Relaxed structures: NiAl(110) on YOF(0001) (rhombohedral oxyfluoride structure)

The metal film is strained to fit the substrate, and the learned potential PET-MAD placed it. DFT then relaxed the substrate's upper half and the film's two nearest planes, with the rest of the film rigid.

The substrate's slab alone (32 F, 32 O and 32 Y atoms), relaxed in r2SCAN+rVV10:
96
Lattice="7.572 6.5575 0 -7.572 6.5575 0 0 0 30.6089" pbc="T T F"
F -1.894 3.277 5.5
F 1.892 3.277 5.5
F -3.787 6.556 5.5
F -0.001 6.556 5.5
F 3.785 6.556 5.5
F 7.571 6.556 5.5
F -1.894 9.835 5.5
F 1.892 9.835 5.5
Y -3.787 4.37 6.562
Y -0.001 4.37 6.562
Y 3.785 4.37 6.562
Y -5.679 7.649 6.562
Y -1.894 7.649 6.562
Y 1.892 7.649 6.562
Y 5.679 7.649 6.562
Y -0.001 10.928 6.562
O -0.001 2.185 7.127
O -5.68 5.463 7.127
O -1.894 5.463 7.127
O 1.892 5.463 7.127
O 5.678 5.464 7.127
O -3.787 8.742 7.127
O -0.001 8.742 7.127
O 3.785 8.742 7.127
O -3.786 4.371 8.813
O 0 4.371 8.813
O 3.786 4.371 8.813
O -5.679 7.65 8.813
O -1.893 7.65 8.813
O 1.893 7.65 8.813
O 5.679 7.65 8.813
O 0 10.928 8.813
Y 0 2.185 9.375
Y -5.679 5.464 9.375
Y -1.893 5.464 9.375
Y 1.893 5.464 9.375
Y 5.679 5.464 9.375
Y -3.786 8.743 9.375
Y 0 8.743 9.375
Y 3.786 8.743 9.375
F 0 0 10.426
F -1.893 3.279 10.426
F 1.893 3.279 10.426
F -3.786 6.558 10.426
F 0 6.558 10.426
F 3.786 6.558 10.426
F -1.893 9.836 10.426
F 1.893 9.836 10.426
F 0 2.186 11.783
F -5.679 5.465 11.783
F -1.893 5.465 11.783
F 1.893 5.465 11.783
F 5.679 5.465 11.783
F -3.786 8.743 11.783
F 0 8.743 11.783
F 3.786 8.743 11.783
Y 0 -0.001 12.832
Y -1.893 3.278 12.832
Y 1.893 3.278 12.832
Y -3.786 6.557 12.832
Y 0 6.557 12.832
Y 3.786 6.557 12.832
Y -1.893 9.836 12.832
Y 1.893 9.836 12.832
O -3.787 4.371 13.394
O 0 4.371 13.394
O 3.786 4.371 13.394
O -5.679 7.65 13.394
O -1.893 7.65 13.394
O 1.893 7.65 13.394
O 5.679 7.65 13.394
O 0 10.929 13.394
O -1.894 3.278 15.077
O 1.892 3.278 15.077
O -3.787 6.556 15.077
O -0.001 6.556 15.077
O 3.785 6.556 15.077
O 7.571 6.556 15.077
O -1.894 9.835 15.077
O 1.892 9.835 15.077
Y -3.787 4.371 15.642
Y -0.001 4.371 15.642
Y 3.785 4.371 15.642
Y -5.68 7.649 15.642
Y -1.894 7.649 15.642
Y 1.892 7.649 15.642
Y 5.678 7.649 15.642
Y -0.001 10.928 15.642
F -0.001 2.185 16.704
F -5.68 5.464 16.704
F -1.894 5.464 16.704
F 1.892 5.464 16.704
F 5.678 5.464 16.704
F -3.787 8.742 16.704
F -0.001 8.742 16.704
F 3.785 8.742 16.704

The strained film alone (32 Al and 32 Ni atoms), relaxed in r2SCAN+rVV10:
64
Lattice="7.572 6.5575 0 -7.572 6.5575 0 0 0 30.6089" pbc="T T F"
Al -0.931 2.205 18.919
Al 1.909 3.025 18.919
Al -4.717 5.484 18.919
Al -1.877 6.303 18.919
Al 0.962 7.123 18.919
Al 3.802 7.943 18.919
Al -2.824 10.402 18.919
Al 0.015 11.222 18.919
Ni -2.824 3.844 19.072
Ni 0.015 4.664 19.072
Ni 2.855 5.483 19.072
Ni 5.694 6.303 19.072
Ni -6.61 7.123 19.072
Ni -3.771 7.943 19.072
Ni -0.931 8.762 19.072
Ni 1.908 9.582 19.072
Al -1.404 4.254 20.932
Al 1.436 5.073 20.932
Al 4.275 5.893 20.932
Al 7.115 6.713 20.932
Al -5.19 7.532 20.932
Al -2.35 8.352 20.932
Al 0.489 9.172 20.932
Al 3.328 9.991 20.932
Ni 0.489 2.614 20.958
Ni 3.329 3.434 20.958
Ni -3.297 5.893 20.958
Ni -0.457 6.713 20.958
Ni 2.382 7.532 20.958
Ni 5.222 8.352 20.958
Ni -1.404 10.811 20.958
Ni 1.436 11.631 20.958
Al -0.93 2.204 22.901
Al 1.909 3.024 22.901
Ni -2.823 3.844 22.901
Ni 0.016 4.663 22.901
Al -4.716 5.483 22.901
Ni 2.856 5.483 22.901
Al -1.877 6.303 22.901
Ni 5.695 6.303 22.901
Ni -6.609 7.122 22.901
Al 0.963 7.122 22.901
Ni -3.77 7.942 22.901
Al 3.802 7.942 22.901
Ni -0.93 8.762 22.901
Ni 1.909 9.581 22.901
Al -2.823 10.401 22.901
Al 0.016 11.221 22.901
Ni 0.489 2.614 24.921
Ni 3.329 3.434 24.921
Al -1.404 4.253 24.921
Al 1.436 5.073 24.921
Ni -3.297 5.893 24.921
Al 4.275 5.893 24.921
Ni -0.457 6.713 24.921
Al 7.115 6.712 24.921
Al -5.19 7.532 24.921
Ni 2.382 7.532 24.921
Al -2.35 8.352 24.921
Ni 5.222 8.352 24.921
Al 0.489 9.172 24.921
Al 3.329 9.991 24.921
Ni -1.404 10.811 24.921
Ni 1.436 11.631 24.921
